Relaxed point defects in KDySe2 (R-3m)

Each is one defect in a periodic cell, named by the atoms that it adds and removes. Nearby atoms may have rearranged, and its site needn't be the most stable one. Unless it was free, the lattice is the bulk crystal's, which may come from another functional.

One Dy vacancy (Dy11K12Se24, charge -3), relaxed in r2SCAN+rVV10:
47
Lattice="-8.3304 2.4048 -7.5524 -2.0826 -8.4167 -7.5524 -10.413 1.2024 7.5524" pbc="T T T"
Dy -10.415 -3.605 -11.332
Se -10.416 -6.019 -9.758
Se -6.274 -6.011 -9.779
Se -12.462 -2.412 -9.769
Se -8.338 -2.435 -9.777
K -16.699 -4.794 -7.63
K -4.219 -4.81 -7.557
K -6.268 -1.255 -7.555
K -10.39 -1.157 -7.556
K -12.454 -4.836 -7.483
K -8.382 -4.843 -7.484
K -14.508 -1.167 -7.54
Se -8.203 -7.278 -5.401
Se -18.737 -3.609 -5.355
Se -14.596 -3.606 -5.377
Se -10.401 -3.473 -5.401
Se -4.136 -7.224 -5.335
Se -6.242 -3.609 -5.343
Se -12.489 -0.001 -5.31
Se -8.32 0.022 -5.335
Dy -14.469 -6.008 -3.795
Dy -6.353 -6.023 -3.765
Dy -12.443 -2.497 -3.78
Dy -8.388 -2.499 -3.766
Dy -16.652 -2.404 -3.774
Dy -4.164 -2.41 -3.78
Dy -10.419 1.193 -3.787
Dy -6.243 1.192 -3.78
Dy -14.628 1.286 -3.78
Se -12.619 -4.753 -2.158
Se -14.582 -1.21 -2.25
Se -10.405 -1.188 -2.185
Se -6.232 -1.179 -2.217
Se -2.085 -1.21 -2.219
Se -16.669 2.262 -2.159
Se -12.475 2.395 -2.185
Se -8.193 -4.735 -2.137
K -12.441 -7.189 -0.079
K -10.415 -3.655 -0.077
K -12.564 -0.044 -0.02
K -4.109 -0.009 -0.004
K -8.327 0.04 0.07
Se -10.548 1.119 2.13
Se -12.509 -2.437 2.209
Se -8.334 -2.428 2.176
Se -14.608 1.201 2.21
Dy -10.351 -1.118 3.757

One Dy vacancy (Dy11K12Se24, charge -2, atomic moments summing to 0.6 μB), relaxed in r2SCAN+rVV10:
47
Lattice="-8.3304 2.4048 -7.5524 -2.0826 -8.4167 -7.5524 -10.413 1.2024 7.5524" pbc="T T T"
Dy -10.415 -3.606 -11.333
Se -10.404 -6.012 -9.759
Se -6.258 -6.016 -9.779
Se -12.462 -2.408 -9.762
Se -8.334 -2.428 -9.779
K -16.696 -4.794 -7.62
K -4.207 -4.815 -7.551
K -10.391 -1.163 -7.561
K -6.267 -1.248 -7.55
K -12.456 -4.835 -7.493
K -8.362 -4.833 -7.49
K -14.514 -1.172 -7.54
Se -8.226 -7.266 -5.368
Se -18.749 -3.616 -5.354
Se -14.591 -3.604 -5.377
Se -10.399 -3.494 -5.38
Se -4.151 -7.22 -5.335
Se -6.243 -3.611 -5.336
Se -12.483 0.013 -5.321
Se -8.324 0.014 -5.334
Dy -14.502 -6.019 -3.815
Dy -12.453 -2.468 -3.792
Dy -8.37 -2.47 -3.758
Dy -16.654 -2.409 -3.787
Dy -4.164 -2.409 -3.78
Dy -10.416 1.197 -3.774
Dy -6.243 1.192 -3.78
Dy -14.617 1.257 -3.768
Dy -6.32 -6.013 -3.746
Se -12.596 -4.766 -2.193
Se -8.209 -4.741 -2.15
Se -14.588 -1.223 -2.239
Se -10.414 -1.187 -2.187
Se -6.233 -1.181 -2.21
Se -2.084 -1.208 -2.224
Se -16.671 2.283 -2.182
Se -12.478 2.393 -2.184
K -12.458 -7.198 -0.071
K -10.411 -3.649 -0.066
K -12.559 -0.039 -0.02
K -4.121 -0.005 -0.011
K -8.33 0.035 0.06
Se -10.532 1.124 2.142
Se -12.508 -2.434 2.202
Se -8.326 -2.428 2.18
Se -14.609 1.198 2.202
Dy -10.37 -1.146 3.75

One interstitial Se atom (Dy12K12Se25, charge -2), loosely relaxed in r2SCAN+rVV10:
49
Lattice="-8.3304 2.4048 -7.5524 -2.0826 -8.4167 -7.5524 -10.413 1.2024 7.5524" pbc="T T T"
K -10.382 -5.994 -15.037
Dy -10.431 -3.687 -11.165
Se -6.242 -6.022 -9.731
Se -12.493 -2.353 -9.726
Se -8.332 -2.398 -9.731
Se -10.542 -6.088 -9.604
K -4.201 -4.863 -7.572
K -6.314 -1.206 -7.572
K -16.691 -4.783 -7.521
K -8.357 -4.828 -7.516
K -12.536 -4.743 -7.518
K -14.53 -1.175 -7.516
K -10.41 -1.197 -7.519
Se -6.228 -3.596 -5.372
Se -4.178 -7.282 -5.294
Se -8.245 -7.186 -5.303
Se -18.787 -3.632 -5.251
Se -14.601 -3.619 -5.344
Se -10.348 -3.547 -5.302
Se -12.527 -0.019 -5.302
Se -8.396 0.023 -5.294
Dy -14.551 -6.116 -3.875
Dy -4.027 -2.328 -3.938
Dy -6.188 -5.962 -3.771
Dy -12.492 -2.46 -3.798
Dy -16.735 -2.449 -3.771
Dy -8.257 -2.378 -3.771
Dy -14.624 1.236 -3.799
Dy -10.427 1.195 -3.758
Dy -10.297 -5.944 -3.612
Dy -6.326 1.226 -3.614
Se -14.657 -1.247 -2.292
Se -12.496 -4.804 -2.18
Se -10.369 -1.274 -2.234
Se -6.199 -1.226 -2.176
Se -16.655 2.402 -2.18
Se -12.536 2.479 -2.233
Se -8.197 -4.732 -2.134
Se -2.053 -1.185 -2.017
K -12.55 -0.029 -0.578
K -10.407 -3.644 0.031
K -8.288 -0.069 0.033
K -4.159 -0.003 0.035
Se -12.553 -2.913 2.204
Se -8.352 -2.419 2.21
Se -12.426 0.04 2.201
Se -15.047 1.408 2.204
Se -9.896 1.496 2.208
Dy -10.49 -1.126 3.679

One interstitial Se atom (Dy12K12Se25, charge -1, atomic moments summing to 0.7 μB), loosely relaxed in r2SCAN+rVV10:
49
Lattice="-8.3304 2.4048 -7.5524 -2.0826 -8.4167 -7.5524 -10.413 1.2024 7.5524" pbc="T T T"
K -10.409 -6.01 -15.046
Dy -10.452 -3.673 -11.224
Se -8.352 -2.419 -9.751
Se -10.508 -6.067 -9.652
Se -6.273 -6.023 -9.75
Se -12.49 -2.35 -9.736
K -4.232 -4.857 -7.566
K -12.541 -4.746 -7.555
K -6.324 -1.235 -7.568
K -16.672 -4.825 -7.509
K -8.358 -4.827 -7.513
K -14.532 -1.176 -7.508
K -10.416 -1.222 -7.512
Se -4.189 -7.265 -5.309
Se -8.279 -7.181 -5.282
Se -18.804 -3.643 -5.301
Se -14.599 -3.64 -5.346
Se -10.358 -3.58 -5.283
Se -6.227 -3.595 -5.339
Se -12.524 -0.017 -5.31
Se -8.386 0.004 -5.311
Dy -4.032 -2.328 -3.878
Dy -14.555 -6.047 -3.781
Dy -6.197 -5.972 -3.762
Dy -16.75 -2.455 -3.809
Dy -12.5 -2.455 -3.804
Dy -8.269 -2.381 -3.763
Dy -14.625 1.224 -3.804
Dy -10.429 1.192 -3.764
Dy -6.326 1.201 -3.67
Dy -10.274 -5.931 -3.55
Se -14.702 -1.274 -2.329
Se -10.393 -1.257 -2.233
Se -6.195 -1.227 -2.183
Se -16.65 2.391 -2.151
Se -12.532 2.445 -2.232
Se -12.501 -4.792 -2.149
Se -8.205 -4.738 -2.102
Se -2.072 -1.196 -2.034
K -12.671 -0.107 -0.574
K -10.428 -3.612 0.044
K -8.294 -0.071 -0.004
K -4.182 0.007 0.042
Se -12.593 -2.759 2.21
Se -8.37 -2.406 2.206
Se -12.119 0.226 2.152
Se -14.938 1.294 2.21
Se -9.862 1.517 2.201
Dy -10.436 -1.162 3.765

One interstitial K atom (Dy12K13Se24, charge +1), relaxed in r2SCAN+rVV10:
49
Lattice="-8.3304 2.4048 -7.5524 -2.0826 -8.4167 -7.5524 -10.413 1.2024 7.5524" pbc="T T T"
Dy -10.426 -3.642 -11.317
Se -6.269 -6.017 -9.804
Se -8.344 -2.422 -9.805
Se -10.433 -6.024 -9.742
Se -12.496 -2.421 -9.743
K -4.172 -5.273 -7.637
K -16.67 -4.806 -7.563
K -8.322 -4.803 -7.577
K -10.446 -1.212 -7.551
K -6.653 -0.976 -7.64
K -12.47 -4.775 -7.547
K -14.595 -1.214 -7.546
Se -8.308 -7.184 -5.369
Se -18.78 -3.629 -5.363
Se -14.582 -3.631 -5.379
Se -10.377 -3.603 -5.369
Se -12.493 0.001 -5.367
Se -4.178 -7.262 -5.303
Se -6.258 -3.612 -5.314
Se -8.378 0.014 -5.305
Dy -14.556 -5.994 -3.79
Dy -10.367 -5.985 -3.785
Dy -6.253 -6.015 -3.765
Dy -16.691 -2.423 -3.85
Dy -12.476 -2.421 -3.843
Dy -8.336 -2.407 -3.766
Dy -14.583 1.228 -3.843
Dy -10.439 1.186 -3.76
Dy -6.284 1.208 -3.765
Dy -4.157 -2.4 -3.613
Se -14.588 -1.208 -2.403
Se -12.463 -4.803 -2.243
Se -8.316 -4.801 -2.204
Se -10.412 -1.236 -2.224
Se -6.262 -1.195 -2.19
Se -2.047 -1.182 -2.187
Se -16.639 2.431 -2.242
Se -12.524 2.421 -2.226
K -12.082 0.24 -0.065
K -12.48 -7.203 0
K -10.415 -3.619 -0.009
K -8.285 0.006 0.007
K -4.188 -0.027 0.002
K -14.567 -1.197 0.494
Se -12.478 -2.421 2.249
Se -8.353 -2.396 2.173
Se -14.584 1.226 2.249
Se -10.36 1.233 2.247
Dy -10.386 -1.193 3.762

One interstitial Dy atom (Dy13K12Se24, charge +3), loosely relaxed in r2SCAN+rVV10:
49
Lattice="-8.3304 2.4048 -7.5524 -2.0826 -8.4167 -7.5524 -10.413 1.2024 7.5524" pbc="T T T"
Dy -10.457 -3.695 -11.34
Se -6.298 -6.1 -9.866
Se -8.43 -2.405 -9.865
Se -10.451 -6.033 -9.766
Se -12.501 -2.437 -9.773
K -4.207 -5.421 -7.738
K -6.797 -0.93 -7.739
K -8.345 -4.82 -7.62
K -16.648 -4.748 -7.583
K -20.788 -4.786 -7.545
K -12.479 -4.74 -7.53
K -14.607 -1.221 -7.525
K -10.498 -1.203 -7.528
Se -6.155 -3.553 -5.461
Se -8.291 -7.204 -5.37
Se -18.767 -3.621 -5.359
Se -10.384 -3.579 -5.37
Se -4.183 -7.286 -5.326
Se -14.586 -3.584 -5.294
Se -12.56 -0.036 -5.283
Se -8.401 0.02 -5.328
Dy -6.241 -6.055 -3.791
Dy -14.494 -5.975 -3.797
Dy -10.329 -5.963 -3.813
Dy -16.738 -2.45 -3.791
Dy -12.446 -2.435 -3.784
Dy -8.365 -2.377 -3.791
Dy -10.463 1.173 -3.777
Dy -6.347 1.208 -3.788
Dy -14.579 1.261 -3.783
Dy -4.135 -2.386 -3.435
Se -8.257 -4.768 -2.275
Se -12.43 -4.828 -2.249
Se -10.373 -1.246 -2.229
Se -6.279 -1.191 -2.219
Se -2.015 -1.165 -2.19
Se -16.645 2.472 -2.249
Se -12.512 2.461 -2.229
Se -14.595 -1.213 -2.009
K -11.955 0.312 -0.147
K -10.352 -3.627 -0.031
K -4.206 -0.074 0.024
K -8.264 -0.017 0.023
Dy -14.565 -1.195 0.743
Se -12.571 -2.357 2.108
Se -14.575 1.113 2.108
Se -10.34 1.245 2.236
Se -8.313 -2.423 2.258
Dy -10.339 -1.149 3.756

One interstitial Dy atom (Dy13K12Se24, charge +2, atomic moments summing to 0.8 μB), loosely relaxed in r2SCAN+rVV10:
49
Lattice="-8.3304 2.4048 -7.5524 -2.0826 -8.4167 -7.5524 -10.413 1.2024 7.5524" pbc="T T T"
Dy -10.462 -3.675 -11.339
Se -6.294 -6.088 -9.854
Se -8.42 -2.412 -9.852
Se -10.449 -6.031 -9.769
Se -12.5 -2.452 -9.765
K -4.201 -5.399 -7.733
K -6.78 -0.933 -7.736
K -8.354 -4.825 -7.613
K -16.651 -4.739 -7.583
K -20.786 -4.787 -7.549
K -12.479 -4.745 -7.532
K -14.593 -1.213 -7.536
K -10.508 -1.191 -7.546
Se -6.218 -3.579 -5.452
Se -8.291 -7.221 -5.366
Se -18.766 -3.619 -5.351
Se -10.399 -3.572 -5.366
Se -4.185 -7.285 -5.339
Se -14.58 -3.59 -5.297
Se -12.551 -0.033 -5.284
Se -8.403 0.021 -5.335
Dy -14.51 -6.002 -3.794
Dy -10.33 -5.965 -3.817
Dy -6.233 -6.029 -3.796
Dy -16.72 -2.441 -3.779
Dy -12.458 -2.426 -3.772
Dy -8.328 -2.387 -3.799
Dy -14.584 1.243 -3.77
Dy -10.459 1.179 -3.777
Dy -6.335 1.194 -3.781
Dy -4.142 -2.408 -3.544
Se -12.432 -4.83 -2.253
Se -8.272 -4.777 -2.265
Se -16.648 2.471 -2.256
Se -10.364 -1.242 -2.234
Se -6.284 -1.182 -2.211
Se -2.013 -1.16 -2.174
Se -12.511 2.466 -2.23
Se -14.591 -1.217 -1.995
K -11.974 0.298 -0.148
K -10.349 -3.626 -0.031
K -4.201 -0.093 0.002
K -8.265 -0.02 0.018
Dy -14.569 -1.183 0.823
Se -12.505 -2.38 2.114
Se -14.571 1.19 2.103
Se -10.341 1.243 2.226
Se -8.311 -2.422 2.259
Dy -10.383 -1.157 3.75

Se in place of one K atom (Dy12K11Se25, charge +1), relaxed in r2SCAN+rVV10:
48
Lattice="-8.3304 2.4048 -7.5524 -2.0826 -8.4167 -7.5524 -10.413 1.2024 7.5524" pbc="T T T"
Dy -10.378 -3.611 -11.326
Se -6.25 -6.03 -9.773
Se -12.464 -2.369 -9.769
Se -8.304 -2.398 -9.764
Se -10.417 -6.011 -9.735
K -16.755 -4.825 -7.55
K -8.348 -4.813 -7.561
K -14.563 -1.239 -7.583
K -6.303 -1.104 -7.552
K -12.506 -4.815 -7.549
K -4.189 -4.806 -7.521
K -10.35 -1.235 -7.501
Se -8.253 -7.258 -5.386
Se -6.29 -3.612 -5.359
Se -12.474 -0.01 -5.362
Se -4.132 -7.235 -5.308
Se -10.471 -3.655 -5.261
Se -18.758 -3.616 -5.326
Se -14.573 -3.628 -5.331
Se -8.35 -0.024 -5.3
Dy -10.282 -6.128 -3.853
Dy -14.65 -5.993 -3.835
Dy -6.224 -6.032 -3.753
Dy -4.308 -2.453 -3.846
Dy -16.684 -2.44 -3.772
Dy -12.538 -2.302 -3.827
Dy -14.541 1.18 -3.762
Dy -10.379 1.195 -3.756
Dy -6.298 1.21 -3.789
Dy -8.37 -2.408 -3.738
Se -16.618 2.378 -2.264
Se -12.391 -4.988 -2.166
Se -8.324 -4.846 -2.218
Se -10.467 -1.258 -2.179
Se -14.575 -1.223 -2.196
Se -6.239 -1.215 -2.199
Se -1.886 -1.206 -2.151
Se -12.48 2.404 -2.206
Se -13.458 -6.655 -0.76
K -12.502 0.013 0.015
K -8.341 -0.021 -0.011
K -4.153 0.001 -0.005
K -10.4 -3.665 0.058
Se -8.259 -2.452 2.171
Se -14.585 1.183 2.232
Se -10.417 1.2 2.237
Se -12.496 -2.342 2.286
Dy -10.254 -1.257 3.701

Se in place of one K atom (Dy12K11Se25, charge +3), loosely relaxed in r2SCAN+rVV10:
48
Lattice="-8.3304 2.4048 -7.5524 -2.0826 -8.4167 -7.5524 -10.413 1.2024 7.5524" pbc="T T T"
Dy -10.352 -3.584 -11.401
Se -10.417 -5.988 -9.872
Se -12.492 -2.499 -9.88
Se -6.333 -5.97 -9.848
Se -8.309 -2.483 -9.846
K -16.55 -4.868 -7.552
K -8.403 -4.8 -7.569
K -4.246 -4.682 -7.555
K -10.417 -1.308 -7.573
K -6.259 -1.193 -7.551
Se -2.19 -8.204 -7.509
K -12.473 -4.844 -7.549
K -14.564 -1.225 -7.548
Se -3.833 -7.413 -5.872
Se -18.994 -3.788 -5.734
Se -8.346 -0.033 -5.436
Se -12.493 0.071 -5.413
Se -8.347 -7.166 -5.323
Se -6.295 -3.627 -5.325
Se -14.504 -3.654 -5.219
Se -10.501 -3.668 -5.21
Dy -12.483 -2.176 -3.895
Dy -4.251 -2.468 -3.796
Dy -8.387 -2.383 -3.78
Dy -6.285 1.132 -3.831
Dy -10.345 1.158 -3.839
Dy -14.563 1.273 -3.776
Dy -14.631 -6.075 -3.703
Dy -10.421 -6.092 -3.712
Dy -6.449 -5.908 -3.659
Dy -16.509 -2.325 -3.719
Se -12.389 2.45 -2.34
Se -14.514 -1.154 -2.203
Se -10.441 -1.169 -2.231
Se -6.282 -1.227 -2.238
Se -8.393 -4.77 -2.142
Se -16.634 2.392 -2.125
Se -1.889 -1.119 -1.912
Se -12.5 -5.224 -1.669
K -4.297 0.032 -0.075
K -8.345 0.037 -0.001
K -12.455 0.067 0.021
K -10.378 -3.478 0.06
Se -8.298 -2.388 2.241
Se -12.497 -2.332 2.262
Se -14.532 1.152 2.274
Se -10.426 1.217 2.308
Dy -10.372 -1.201 3.828

Se in place of one K atom (Dy12K11Se25, charge -1), loosely relaxed in r2SCAN+rVV10:
48
Lattice="-8.3304 2.4048 -7.5524 -2.0826 -8.4167 -7.5524 -10.413 1.2024 7.5524" pbc="T T T"
Dy -10.37 -3.606 -11.31
Se -6.249 -6.012 -9.755
Se -12.462 -2.38 -9.756
Se -8.278 -2.375 -9.773
Se -10.385 -6.008 -9.73
K -4.071 -5.023 -7.577
K -12.48 -4.786 -7.551
K -8.316 -4.773 -7.565
K -14.528 -1.247 -7.562
K -16.761 -4.819 -7.544
K -10.325 -1.015 -7.543
Se -10.382 -3.564 -5.393
Se -6.244 -3.63 -5.379
Se -8.328 -7.183 -5.318
Se -18.738 -3.608 -5.307
Se -14.574 -3.636 -5.342
Se -12.489 0.024 -5.336
Se -8.291 -0.025 -5.254
Se -4.124 -7.203 -5.246
Dy -4.229 -2.441 -3.85
Dy -10.407 -5.983 -3.787
Dy -6.222 -6.023 -3.758
Dy -16.643 -2.434 -3.775
Dy -12.48 -2.383 -3.81
Dy -8.335 -2.408 -3.772
Dy -14.552 1.206 -3.754
Dy -10.373 1.202 -3.789
Dy -6.24 1.205 -3.787
Dy -14.516 -5.992 -3.672
Se -2.006 -1.314 -2.413
Se -12.404 -4.724 -2.299
Se -16.653 2.417 -2.276
Se -8.303 -4.816 -2.203
Se -14.568 -1.213 -2.195
Se -10.406 -1.207 -2.196
Se -6.228 -1.24 -2.217
Se -12.483 2.405 -2.187
Se -1.444 -0.183 -0.353
K -10.438 -3.703 -0.005
K -12.5 -0.005 0.008
K -8.323 -0.002 -0.013
K -4.396 0.024 0.041
K -16.691 0.118 0.001
Se -8.253 -2.446 2.145
Se -12.476 -2.394 2.214
Se -14.542 1.213 2.236
Se -10.389 1.222 2.183
Dy -10.271 -1.233 3.674

Se in place of one K atom (Dy12K11Se25, charge -3), loosely relaxed in r2SCAN+rVV10:
48
Lattice="-8.3304 2.4048 -7.5524 -2.0826 -8.4167 -7.5524 -10.413 1.2024 7.5524" pbc="T T T"
Dy -10.433 -3.632 -11.298
Se -8.299 -2.416 -9.761
Se -10.407 -6.03 -9.691
Se -6.287 -6.002 -9.71
Se -12.514 -2.412 -9.736
Se -3.105 -7.862 -8.149
K -8.341 -4.81 -7.593
K -16.816 -4.831 -7.532
K -12.539 -4.811 -7.523
K -14.539 -1.249 -7.546
K -10.254 -0.965 -7.506
Se -10.349 -3.52 -5.489
Se -8.292 -7.233 -5.403
Se -6.329 -3.683 -5.421
Se -12.475 0.091 -5.382
Se -14.589 -3.664 -5.305
Se -18.746 -3.647 -5.252
Se -8.307 0.019 -5.24
Se -4.198 -7.202 -5.133
Dy -10.385 -5.972 -3.863
Dy -4.241 -2.453 -3.939
Dy -12.509 -2.34 -3.917
Dy -16.642 -2.47 -3.773
Dy -8.347 -2.389 -3.776
Dy -14.602 1.207 -3.798
Dy -6.206 1.17 -3.754
Dy -6.241 -6.029 -3.739
Dy -10.4 1.23 -3.731
Dy -14.357 -6.15 -3.19
Se -12.183 -4.526 -2.427
Se -2.194 -1.637 -2.444
Se -16.658 2.415 -2.331
Se -8.319 -4.806 -2.206
Se -6.237 -1.258 -2.191
Se -14.574 -1.186 -2.219
Se -10.417 -1.191 -2.194
Se -12.558 2.376 -2.15
K -10.464 -3.818 0.036
K -14.5 -3.728 -0.022
K -12.508 -0.024 0.035
K -8.342 -0.041 0.012
K -4.011 -0.022 -0.028
K -16.715 0.131 -0.012
Se -12.49 -2.518 2.102
Se -8.312 -2.475 2.151
Se -14.568 1.204 2.24
Se -10.433 1.205 2.251
Dy -10.427 -1.26 3.705

Se in place of one K atom (Dy12K11Se25, charge +2, atomic moments summing to 0.7 μB), relaxed in r2SCAN+rVV10:
48
Lattice="-8.3304 2.4048 -7.5524 -2.0826 -8.4167 -7.5524 -10.413 1.2024 7.5524" pbc="T T T"
Dy -10.299 -3.573 -11.336
Se -12.493 -2.505 -9.871
Se -10.427 -6.001 -9.822
Se -6.283 -6.008 -9.776
Se -8.299 -2.426 -9.774
K -12.491 -4.825 -7.552
K -8.397 -4.802 -7.553
K -4.268 -4.665 -7.56
K -10.392 -1.212 -7.571
K -6.289 -1.166 -7.56
K -16.633 -4.853 -7.544
K -14.562 -1.243 -7.544
Se -3.754 -7.335 -5.811
Se -18.679 -3.646 -5.363
Se -8.32 -0.019 -5.371
Se -12.486 0.06 -5.394
Se -8.326 -7.188 -5.342
Se -6.311 -3.629 -5.339
Se -14.499 -3.67 -5.219
Se -10.499 -3.649 -5.22
Dy -12.502 -2.198 -3.866
Dy -14.693 -6.134 -3.768
Dy -10.417 -6.1 -3.756
Dy -4.189 -2.452 -3.791
Dy -16.592 -2.384 -3.755
Dy -8.357 -2.384 -3.775
Dy -10.339 1.15 -3.809
Dy -6.259 1.149 -3.77
Dy -14.59 1.243 -3.78
Dy -6.433 -5.896 -3.677
Se -12.413 2.452 -2.343
Se -8.4 -4.796 -2.152
Se -2.114 -1.278 -2.211
Se -14.538 -1.156 -2.212
Se -10.437 -1.189 -2.214
Se -6.264 -1.242 -2.209
Se -16.665 2.397 -2.176
Se -12.591 -5.193 -1.788
K -4.179 -0.003 -0.072
Se -12.566 -6.772 0.044
K -12.471 0.049 0
K -8.332 0.003 0.001
K -10.402 -3.577 0.059
Se -12.494 -2.404 2.194
Se -8.308 -2.402 2.22
Se -14.602 1.153 2.199
Se -10.426 1.219 2.261
Dy -10.415 -1.209 3.782

Se in place of one K atom (Dy12K11Se25, charge -2, atomic moments summing to 0.7 μB), relaxed in r2SCAN+rVV10:
48
Lattice="-8.3304 2.4048 -7.5524 -2.0826 -8.4167 -7.5524 -10.413 1.2024 7.5524" pbc="T T T"
Dy -10.394 -3.605 -11.265
Se -6.231 -6.018 -9.77
Se -8.29 -2.366 -9.761
Se -10.381 -6.03 -9.702
Se -12.46 -2.332 -9.705
K -4.053 -5.12 -7.565
K -16.819 -4.813 -7.552
K -12.488 -4.773 -7.566
K -8.304 -4.786 -7.569
K -14.547 -1.217 -7.553
K -10.287 -0.877 -7.566
Se -6.252 -3.651 -5.39
Se -14.596 -3.623 -5.375
Se -10.372 -3.543 -5.424
Se -8.294 -7.209 -5.347
Se -18.748 -3.614 -5.266
Se -12.495 0.034 -5.339
Se -8.281 -0.038 -5.213
Se -4.171 -7.16 -5.077
Dy -4.165 -2.435 -3.875
Dy -10.406 -5.994 -3.838
Dy -16.655 -2.427 -3.778
Dy -12.483 -2.388 -3.834
Dy -8.313 -2.414 -3.769
Dy -14.585 1.196 -3.765
Dy -10.386 1.207 -3.775
Dy -6.236 1.197 -3.772
Dy -14.529 -6.032 -3.73
Dy -6.243 -5.998 -3.704
Se -2.074 -1.304 -2.502
Se -12.413 -4.745 -2.373
Se -16.673 2.422 -2.321
Se -8.343 -4.81 -2.18
Se -14.575 -1.229 -2.197
Se -10.416 -1.228 -2.194
Se -6.202 -1.246 -2.216
Se -12.528 2.387 -2.156
Se -1.139 0.028 -0.065
K -10.481 -3.765 -0.011
K -12.513 -0.039 -0.004
K -8.301 -0.039 -0.023
K -4.19 -0.001 -0.01
K -16.71 0.123 -0.008
Se -12.49 -2.491 2.133
Se -8.299 -2.45 2.148
Se -10.386 1.213 2.125
Se -14.578 1.222 2.18
Dy -10.392 -1.219 3.669

Se in place of one Dy atom (Dy11K12Se25, charge -1), relaxed in r2SCAN+rVV10:
48
Lattice="-8.3304 2.4048 -7.5524 -2.0826 -8.4167 -7.5524 -10.413 1.2024 7.5524" pbc="T T T"
Dy -10.412 -3.608 -11.325
Se -8.326 -2.384 -9.772
Se -10.425 -5.997 -9.735
Se -6.318 -5.986 -9.721
Se -12.421 -2.362 -9.737
K -12.478 -4.759 -7.512
K -4.223 -4.78 -7.53
K -16.644 -4.741 -7.549
K -8.379 -4.749 -7.503
K -6.26 -1.25 -7.486
K -14.513 -1.172 -7.543
K -10.382 -1.146 -7.532
Se -8.093 -7.216 -5.422
Se -10.411 -3.499 -5.382
Se -4.184 -7.188 -5.3
Se -18.749 -3.598 -5.334
Se -14.593 -3.591 -5.329
Se -6.229 -3.586 -5.312
Se -12.496 0.009 -5.311
Se -8.332 0.034 -5.323
Dy -12.433 -2.501 -3.763
Dy -8.388 -2.486 -3.758
Dy -16.664 -2.415 -3.771
Dy -4.153 -2.368 -3.77
Dy -14.591 1.176 -3.824
Dy -10.423 1.212 -3.757
Dy -6.268 1.2 -3.772
Dy -14.577 -5.912 -3.665
Dy -6.243 -5.923 -3.641
Se -14.609 -1.174 -2.238
Se -10.414 -1.179 -2.179
Se -6.222 -1.169 -2.21
Se -2.029 -1.2 -2.233
Se -12.526 2.404 -2.194
Se -12.623 -4.755 -2.135
Se -8.213 -4.747 -2.14
Se -16.682 2.331 -2.087
K -10.42 -3.668 -0.083
K -12.582 -0.049 -0.066
K -12.518 -7.134 0.021
K -8.316 -0.013 -0.007
K -4.068 -0.043 -0.043
Se -10.634 1.178 2.129
Se -8.34 -2.459 2.168
Se -12.498 -2.415 2.198
Se -14.568 1.234 2.22
Se -8.321 1.21 3.295
Dy -10.402 -1.236 3.708

Se in place of one Dy atom (Dy11K12Se25, charge -3), relaxed in r2SCAN+rVV10:
48
Lattice="-8.3304 2.4048 -7.5524 -2.0826 -8.4167 -7.5524 -10.413 1.2024 7.5524" pbc="T T T"
Dy -10.396 -3.555 -11.344
Se -10.422 -5.972 -9.772
Se -6.274 -5.974 -9.812
Se -12.443 -2.361 -9.771
Se -8.33 -2.378 -9.797
K -4.245 -4.774 -7.556
K -16.602 -4.728 -7.552
K -10.387 -1.11 -7.559
K -8.378 -4.782 -7.525
K -12.456 -4.746 -7.533
K -6.315 -1.492 -7.379
Se -7.979 -7.218 -5.597
Se -18.731 -3.573 -5.368
Se -14.578 -3.537 -5.387
Se -10.395 -3.446 -5.401
Se -4.098 -7.183 -5.335
Se -6.224 -3.623 -5.268
Se -8.331 0.043 -5.334
Se -12.512 0.06 -5.307
Dy -6.317 -6.009 -3.763
Dy -14.482 -5.949 -3.844
Dy -16.654 -2.358 -3.793
Dy -12.449 -2.442 -3.787
Dy -4.131 -2.367 -3.773
Dy -10.43 1.231 -3.795
Dy -6.257 1.225 -3.785
Dy -14.699 1.431 -3.827
Dy -8.394 -2.476 -3.742
Se -14.604 -1.16 -2.31
Se -2.019 -1.149 -2.251
Se -12.668 -4.687 -2.155
Se -10.408 -1.148 -2.186
Se -6.22 -1.146 -2.218
Se -12.503 2.433 -2.206
Se -8.18 -4.717 -2.125
Se -16.575 1.927 -1.672
K -10.426 -3.612 -0.086
K -12.678 -0.047 -0.115
K -3.994 -0.013 -0.088
K -12.45 -7.117 -0.046
K -6.169 -3.511 0.009
K -8.31 0.108 0.063
Se -10.735 1.183 1.894
Se -12.5 -2.381 2.191
Se -8.341 -2.389 2.159
Se -14.641 1.223 2.201
Dy -10.321 -1.035 3.724
Se -8.495 1.005 4.065

Se in place of one Dy atom (Dy11K12Se25, charge -5), relaxed in r2SCAN+rVV10:
48
Lattice="-8.3304 2.4048 -7.5524 -2.0826 -8.4167 -7.5524 -10.413 1.2024 7.5524" pbc="T T T"
Dy -10.375 -3.535 -11.322
Se -6.301 -5.976 -9.782
Se -8.332 -2.39 -9.792
Se -10.44 -5.971 -9.72
Se -12.411 -2.347 -9.716
K -16.669 -4.805 -7.58
K -10.327 -1.076 -7.562
K -12.457 -4.751 -7.474
K -8.392 -4.787 -7.481
K -4.262 -4.833 -7.526
K -6.372 -1.585 -7.354
Se -7.629 -7.193 -5.707
Se -14.611 -3.539 -5.394
Se -10.384 -3.387 -5.398
Se -4.001 -7.224 -5.31
Se -18.739 -3.6 -5.345
Se -8.34 0.024 -5.268
Se -12.506 0.054 -5.285
Se -6.215 -3.63 -5.195
Dy -14.548 -5.957 -3.862
Dy -12.483 -2.448 -3.778
Dy -4.11 -2.37 -3.759
Dy -16.687 -2.334 -3.787
Dy -10.448 1.22 -3.765
Dy -14.809 1.599 -3.817
Dy -6.26 -6.028 -3.73
Dy -8.398 -2.48 -3.686
Dy -6.282 1.22 -3.727
Se -14.635 -1.216 -2.335
Se -1.98 -1.153 -2.281
Se -12.667 -4.715 -2.167
Se -6.227 -1.151 -2.156
Se -12.488 2.435 -2.179
Se -8.17 -4.723 -2.095
Se -10.434 -1.156 -2.139
Se -16.615 1.857 -1.616
K -12.868 -0.087 -0.164
K -12.374 -7.169 -0.073
K -10.446 -3.626 -0.063
K -3.869 -0.107 -0.141
K -6.174 -3.509 0.048
K -8.326 0.198 0.205
Se -11.068 1.176 1.798
Se -8.356 -2.432 2.134
Se -12.51 -2.384 2.212
Se -14.737 1.204 2.254
Se -8.295 1.173 3.295
Dy -10.117 -0.785 3.727
